Relaxed structures: NaCaCoH6

Films of NaCaCoH6 with (110) faces were cut to different thicknesses. Each has the bulk's composition, and bare surfaces. The in-plane lattice was held at the bulk's, and all atoms relaxed.

The (110) surface of NaCaCoH6 (F-43m), 4.9 Å film, relaxed in HSE06 (VASP):
18
Lattice="6.959 0 0 0 4.9207 0 0 0 17.6074" pbc="T T F"
H 5.292 1.047 6.63
H 5.292 3.874 6.63
Na 3.581 2.46 7.494
H 3.709 0 7.56
Co 5.239 0 7.739
H 6.774 0 7.728
Ca 6.737 2.46 7.813
H 1.695 1.375 8.753
H 1.695 3.546 8.753
H 5.174 1.085 8.854
H 5.174 3.835 8.854
Ca 3.258 0 9.795
Co 1.76 2.46 9.869
H 3.294 2.46 9.879
H 0.229 2.46 10.047
Na 0.102 0 10.114
H 1.812 1.413 10.978
H 1.812 3.507 10.978

The (110) surface of NaCaCoH6 (F-43m), 4.9 Å film, relaxed in PBEsol (VASP):
18
Lattice="6.9013 0 0 0 4.88 0 0 0 17.6074" pbc="T T F"
H 5.25 1.011 6.62
H 5.25 3.869 6.62
H 3.678 0 7.536
Na 3.54 2.44 7.487
H 6.731 0 7.718
Co 5.199 0 7.753
Ca 6.692 2.44 7.822
H 5.122 1.096 8.85
H 1.672 1.344 8.758
H 1.672 3.536 8.758
H 5.122 3.784 8.85
Ca 3.241 0 9.786
Co 1.748 2.44 9.855
H 3.28 2.44 9.889
Na 0.089 0 10.121
H 0.228 2.44 10.072
H 1.799 1.429 10.987
H 1.799 3.451 10.987

The (110) surface of NaCaCoH6 (F-43m), 4.9 Å film, relaxed in r2SCAN (VASP):
18
Lattice="6.9431 0 0 0 4.9095 0 0 0 17.6074" pbc="T T F"
H 5.266 1.039 6.624
H 5.266 3.871 6.624
Na 3.576 2.455 7.515
H 3.701 0 7.56
Co 5.227 0 7.737
H 6.761 0 7.713
Ca 6.736 2.455 7.797
H 5.167 1.087 8.843
H 1.695 1.367 8.764
H 1.695 3.542 8.764
H 5.167 3.822 8.843
Ca 3.264 0 9.81
Co 1.756 2.455 9.87
H 3.289 2.455 9.895
H 0.229 2.455 10.047
Na 0.104 0 10.092
H 1.795 1.416 10.984
H 1.795 3.494 10.984

The (110) surface of NaCaCoH6 (F-43m), 7.3 Å film, relaxed in HSE06 (VASP):
27
Lattice="6.959 0 0 0 4.9207 0 0 0 20.0474" pbc="T T F"
H 5.263 1.055 6.541
H 5.263 3.865 6.541
Na 3.593 2.46 7.538
H 3.709 0 7.58
Co 5.245 0 7.646
H 6.797 0 7.614
Ca 6.742 2.46 7.735
H 5.197 1.098 8.74
H 5.197 3.823 8.74
H 1.731 1.391 8.919
H 1.731 3.53 8.919
Na 0.016 0 10.024
Ca 3.492 0 10.024
H 0.187 2.46 10.024
Co 1.725 2.46 10.024
H 3.247 2.46 10.024
H 1.731 1.391 11.129
H 1.731 3.53 11.129
H 5.197 1.098 11.308
H 5.197 3.823 11.308
Ca 6.742 2.46 12.313
Co 5.245 0 12.401
H 6.797 0 12.434
H 3.709 0 12.467
Na 3.593 2.46 12.51
H 5.263 1.055 13.507
H 5.263 3.865 13.507

The (110) surface of NaCaCoH6 (F-43m), 7.3 Å film, relaxed in PBEsol (VASP):
27
Lattice="6.9013 0 0 0 4.88 0 0 0 20.0474" pbc="T T F"
H 5.213 1.023 6.539
H 5.213 3.857 6.539
H 3.676 0 7.572
H 6.753 0 7.606
Na 3.549 2.44 7.556
Co 5.206 0 7.667
Ca 6.698 2.44 7.747
H 5.149 1.1 8.753
H 5.149 3.78 8.753
H 1.72 1.366 8.925
H 1.72 3.514 8.925
Na 0.014 0 10.024
Ca 3.469 0 10.024
H 0.177 2.44 10.024
Co 1.712 2.44 10.024
H 3.234 2.44 10.024
H 1.72 1.366 11.122
H 1.72 3.514 11.122
H 5.149 1.1 11.295
H 5.149 3.78 11.295
Ca 6.698 2.44 12.301
Co 5.206 0 12.381
H 6.753 0 12.442
H 3.676 0 12.475
Na 3.549 2.44 12.492
H 5.213 1.023 13.509
H 5.213 3.857 13.509

The (110) surface of NaCaCoH6 (F-43m), 7.3 Å film, relaxed in r2SCAN (VASP):
27
Lattice="6.9431 0 0 0 4.9095 0 0 0 20.0474" pbc="T T F"
H 5.241 1.048 6.534
H 5.241 3.861 6.534
H 3.7 0 7.57
Co 5.234 0 7.644
H 6.783 0 7.605
Na 3.579 2.455 7.556
Ca 6.74 2.455 7.723
H 5.188 1.097 8.733
H 5.188 3.812 8.733
H 1.729 1.383 8.924
H 1.729 3.527 8.924
Na 0.01 0 10.024
Ca 3.488 0 10.024
H 0.189 2.455 10.024
Co 1.723 2.455 10.024
H 3.245 2.455 10.024
H 1.729 1.383 11.123
H 1.729 3.527 11.123
H 5.188 1.097 11.315
H 5.188 3.812 11.315
Ca 6.74 2.455 12.325
Co 5.234 0 12.404
H 6.783 0 12.442
H 3.7 0 12.478
Na 3.579 2.455 12.492
H 5.241 1.048 13.514
H 5.241 3.861 13.514

The (110) surface of NaCaCoH6 (F-43m), 9.8 Å film, relaxed in HSE06 (VASP):
36
Lattice="6.959 0 0 0 4.9207 0 0 0 22.4874" pbc="T T F"
H 5.263 1.053 6.554
H 5.263 3.868 6.554
Na 3.591 2.46 7.528
H 3.711 0 7.586
H 6.794 0 7.623
Co 5.246 0 7.661
Ca 6.747 2.46 7.736
H 5.203 1.099 8.759
H 5.203 3.822 8.759
H 1.723 1.386 8.852
H 1.723 3.535 8.852
Ca 3.477 0 9.984
H 0.198 2.46 10.025
Co 1.733 2.46 9.955
H 3.263 2.46 9.961
Na 0.003 0 10.056
H 1.745 1.379 11.041
H 1.745 3.542 11.041
H 5.224 1.081 11.446
H 5.224 3.84 11.446
Na 3.483 2.46 12.431
H 3.678 0 12.462
Co 5.212 0 12.532
H 6.742 0 12.527
Ca 6.957 2.46 12.503
H 5.203 1.075 13.635
H 5.203 3.846 13.635
H 1.724 1.362 13.729
H 1.724 3.559 13.729
Ca 3.268 0 14.751
Co 1.767 2.46 14.826
H 0.231 2.46 14.901
H 3.314 2.46 14.864
Na 0.111 0 14.959
H 1.783 1.408 15.933
H 1.783 3.513 15.933

The (110) surface of NaCaCoH6 (F-43m), 9.8 Å film, relaxed in PBEsol (VASP):
36
Lattice="6.9013 0 0 0 4.88 0 0 0 22.4874" pbc="T T F"
H 5.217 1.019 6.562
H 5.217 3.861 6.562
Na 3.547 2.44 7.54
H 3.677 0 7.586
H 6.749 0 7.629
Co 5.207 0 7.693
Ca 6.701 2.44 7.761
H 5.152 1.102 8.779
H 5.152 3.778 8.779
H 1.709 1.359 8.87
H 1.709 3.521 8.87
Ca 3.452 0 9.993
H 0.187 2.44 10.044
Co 1.719 2.44 9.964
H 3.247 2.44 9.97
Na 0.004 0 10.065
H 1.733 1.364 11.052
H 1.733 3.516 11.052
H 5.183 1.076 11.435
H 5.183 3.804 11.435
H 3.638 0 12.443
Na 3.454 2.44 12.422
Co 5.169 0 12.524
H 6.698 0 12.517
Ca 0.001 2.44 12.495
H 5.16 1.081 13.618
H 5.16 3.799 13.618
H 1.701 1.338 13.709
H 1.701 3.542 13.709
Ca 3.251 0 14.726
Co 1.756 2.44 14.795
Na 0.097 0 14.947
H 0.227 2.44 14.902
H 3.298 2.44 14.858
H 1.766 1.421 15.925
H 1.766 3.459 15.925

The (110) surface of NaCaCoH6 (F-43m), 9.8 Å film, relaxed in r2SCAN (VASP):
36
Lattice="6.9431 0 0 0 4.9095 0 0 0 22.4874" pbc="T T F"
H 5.239 1.045 6.551
H 5.239 3.864 6.551
H 3.701 0 7.583
H 6.779 0 7.616
Na 3.578 2.455 7.551
Co 5.234 0 7.662
Ca 6.743 2.455 7.727
H 5.194 1.097 8.754
H 5.194 3.812 8.754
H 1.722 1.379 8.862
H 1.722 3.531 8.862
Ca 3.474 0 9.991
H 0.198 2.455 10.025
Co 1.729 2.455 9.96
H 3.257 2.455 9.97
Na 0.005 0 10.052
H 1.74 1.376 11.044
H 1.74 3.534 11.044
H 5.211 1.079 11.443
H 5.211 3.83 11.443
Na 3.477 2.455 12.435
H 3.67 0 12.462
Co 5.201 0 12.528
H 6.729 0 12.517
Ca 0.003 2.455 12.496
H 5.194 1.076 13.625
H 5.194 3.834 13.625
H 1.722 1.358 13.733
H 1.722 3.552 13.733
Ca 3.271 0 14.761
Co 1.762 2.455 14.825
Na 0.106 0 14.936
H 0.229 2.455 14.904
H 3.308 2.455 14.871
H 1.767 1.409 15.936
H 1.767 3.5 15.936
